Relaxed point defects in Mg7Be16N15 (P-31m)

Each is one defect in a periodic cell, named by the atoms that it adds and removes. Nearby atoms may have rearranged, and its site needn't be the most stable one. Unless it was free, the lattice is the bulk crystal's, which may come from another functional.

One N vacancy (Be96Mg42N89, net moment 1 μB), relaxed in r2SCAN:
227
Lattice="-7.6011 -4.3885 0 7.6011 -4.3885 0 0 0 25.9511" pbc="T T T"
Mg 0.081 -5.866 0.011
Mg 0.081 -2.911 0.011
Be -2.616 -4.389 0.957
Be 2.499 -4.389 0.984
Be 7.528 -4.389 1.063
N -0.877 -7.357 1.704
N -3.384 -5.837 1.735
N 1.655 -5.839 1.733
N -0.914 -4.389 1.706
N 4.13 -4.389 1.72
N -3.384 -2.94 1.735
N 1.655 -2.938 1.733
N -0.877 -1.42 1.704
Be -4.339 -4.389 2.124
Be 0.797 -7.22 2.229
Be -1.689 -5.907 2.156
Be 3.369 -5.928 2.152
Be 0.72 -4.389 2.175
Be 5.756 -4.389 2.169
Be -1.689 -2.87 2.156
Be 3.369 -2.849 2.152
Be 0.797 -1.557 2.229
Be -0.904 -7.333 3.519
Be -3.414 -5.834 3.491
Be 1.662 -5.827 3.51
Be -6.019 -4.389 3.507
Be -0.907 -4.389 3.504
Be 4.139 -4.389 3.505
Be 1.662 -2.95 3.51
Be -3.414 -2.943 3.491
Be -0.904 -1.444 3.519
N -4.294 -4.389 3.943
N 0.783 -7.303 3.98
N -1.729 -5.854 3.974
N 3.332 -5.859 3.98
N 0.794 -4.389 3.976
N 5.847 -4.389 3.972
N -1.729 -2.923 3.974
N 3.332 -2.918 3.98
N 0.783 -1.474 3.98
Mg 2.491 -7.318 5.369
Mg 5.019 -5.853 5.379
Mg -0.042 -5.847 5.383
Mg -2.572 -4.389 5.385
Mg 2.494 -4.389 5.395
Mg 7.556 -4.389 5.397
Mg -0.042 -2.93 5.383
Mg 5.019 -2.924 5.379
Mg 2.491 -1.459 5.369
N -0.879 -7.315 6.785
N 1.656 -5.851 6.785
N -3.412 -5.849 6.782
N -5.946 -4.389 6.781
N -0.878 -4.389 6.785
N 4.188 -4.389 6.786
N -3.412 -2.928 6.782
N 1.656 -2.926 6.785
N -0.879 -1.462 6.785
Be 0.814 -7.312 7.262
Be -1.721 -5.852 7.263
Be 3.346 -5.854 7.263
Be -4.256 -4.389 7.26
Be 0.812 -4.389 7.266
Be 5.877 -4.389 7.264
Be -1.721 -2.925 7.263
Be 3.346 -2.923 7.263
Be 0.814 -1.465 7.262
Be -0.873 -7.315 8.561
Be 1.661 -5.851 8.562
Be -3.406 -5.85 8.561
Be -5.94 -4.389 8.56
Be -0.873 -4.389 8.562
Be 4.193 -4.389 8.561
Be -3.406 -2.927 8.561
Be 1.661 -2.926 8.562
Be -0.873 -1.462 8.561
N 0.818 -7.315 9.038
N -1.716 -5.851 9.038
N 3.352 -5.852 9.038
N -4.25 -4.389 9.037
N 0.818 -4.389 9.039
N 5.885 -4.389 9.039
N -1.716 -2.926 9.038
N 3.352 -2.925 9.038
N 0.818 -1.462 9.038
Mg 2.517 -7.314 10.442
Mg -0.017 -5.851 10.442
Mg 5.05 -5.851 10.442
Mg -2.551 -4.389 10.443
Mg 2.517 -4.389 10.443
Mg 7.584 -4.389 10.442
Mg -0.017 -2.926 10.442
Mg 5.05 -2.926 10.442
Mg 2.517 -1.463 10.442
N -0.852 -7.314 11.843
N -3.386 -5.851 11.843
N 1.682 -5.851 11.843
N -5.92 -4.389 11.843
N -0.852 -4.389 11.843
N 4.215 -4.389 11.843
N -3.386 -2.926 11.843
N 1.682 -2.926 11.843
N -0.852 -1.463 11.843
Be 0.839 -7.314 12.323
Be -1.695 -5.851 12.323
Be 3.372 -5.851 12.323
Be -4.229 -4.389 12.323
Be 0.839 -4.389 12.323
Be 5.906 -4.389 12.322
Be -1.695 -2.926 12.323
Be 3.372 -2.926 12.323
Be 0.839 -1.463 12.323
Be -0.847 -7.314 13.62
Be -3.38 -5.851 13.62
Be 1.687 -5.851 13.62
Be -5.914 -4.389 13.62
Be -0.847 -4.389 13.62
Be 4.221 -4.389 13.62
Be -3.38 -2.926 13.62
Be 1.687 -2.926 13.62
Be -0.847 -1.463 13.62
N 0.844 -7.314 14.098
N -1.69 -5.851 14.098
N 3.378 -5.851 14.098
N -4.224 -4.389 14.098
N 0.844 -4.389 14.097
N 5.911 -4.389 14.097
N -1.69 -2.926 14.098
N 3.378 -2.926 14.098
N 0.844 -1.463 14.098
Mg -2.525 -7.314 15.502
Mg -5.058 -5.851 15.502
Mg 0.009 -5.852 15.501
Mg -7.592 -4.389 15.501
Mg -2.525 -4.389 15.502
Mg 2.543 -4.389 15.501
Mg -5.058 -2.926 15.502
Mg 0.009 -2.925 15.501
Mg -2.525 -1.463 15.502
N -0.826 -7.315 16.902
N -3.36 -5.852 16.903
N 1.707 -5.851 16.903
N -5.894 -4.389 16.903
N -0.825 -4.389 16.902
N 4.242 -4.389 16.903
N -3.36 -2.925 16.903
N 1.707 -2.926 16.903
N -0.826 -1.462 16.902
Be 0.864 -7.315 17.382
Be -1.669 -5.851 17.382
Be 3.398 -5.85 17.382
Be -4.202 -4.389 17.383
Be 0.866 -4.389 17.381
Be 5.932 -4.389 17.382
Be -1.669 -2.926 17.382
Be 3.398 -2.927 17.382
Be 0.864 -1.462 17.382
Be -0.821 -7.313 18.68
Be -3.355 -5.853 18.68
Be 1.712 -5.852 18.679
Be -5.887 -4.389 18.68
Be -0.818 -4.389 18.678
Be 4.247 -4.389 18.68
Be -3.355 -2.924 18.68
Be 1.712 -2.925 18.679
Be -0.821 -1.464 18.68
N 0.869 -7.314 19.157
N -1.662 -5.851 19.155
N 3.403 -5.85 19.157
N -4.196 -4.389 19.156
N 0.871 -4.389 19.158
N 5.937 -4.389 19.159
N -1.662 -2.926 19.155
N 3.403 -2.927 19.157
N 0.869 -1.463 19.157
Mg -2.49 -4.389 20.549
Mg -2.498 -7.316 20.567
Mg -5.033 -5.853 20.562
Mg 0.035 -5.852 20.566
Mg -7.569 -4.389 20.556
Mg 2.565 -4.389 20.556
Mg -5.033 -2.924 20.562
Mg 0.035 -2.925 20.566
Mg -2.498 -1.461 20.567
N -3.326 -5.872 21.944
N -3.326 -2.905 21.944
N -0.807 -7.317 21.981
N 1.727 -5.859 21.972
N -5.866 -4.389 21.951
N -0.795 -4.389 21.969
N 4.271 -4.389 21.986
N 1.727 -2.918 21.972
N -0.807 -1.46 21.981
Be 0.869 -7.334 22.437
Be -1.641 -5.844 22.441
Be 3.412 -5.831 22.437
Be -4.135 -4.389 22.403
Be 0.9 -4.389 22.441
Be -1.641 -2.933 22.441
Be 3.412 -2.946 22.437
Be 0.869 -1.443 22.437
Be 5.972 -4.389 22.453
Be -3.362 -5.91 23.737
Be -5.756 -4.389 23.726
Be -3.362 -2.867 23.737
Be -0.835 -7.266 23.812
Be 1.694 -5.921 23.772
Be -0.726 -4.389 23.793
Be 4.336 -4.389 23.797
Be 1.694 -2.856 23.772
Be -0.835 -1.511 23.812
N -4.108 -4.389 24.101
N 0.88 -7.349 24.223
N -1.654 -5.826 24.235
N 3.407 -5.832 24.236
N 0.919 -4.389 24.212
N -1.654 -2.951 24.235
N 3.407 -2.945 24.236
N 0.88 -1.428 24.223
N 5.987 -4.389 24.287
Be -2.531 -4.389 24.937
Be -7.406 -4.389 25.017
Be 2.534 -4.389 24.966
Mg -2.546 -7.279 25.914
Mg -5.002 -5.769 25.853
Mg -5.002 -3.008 25.853
Mg -2.546 -1.498 25.914
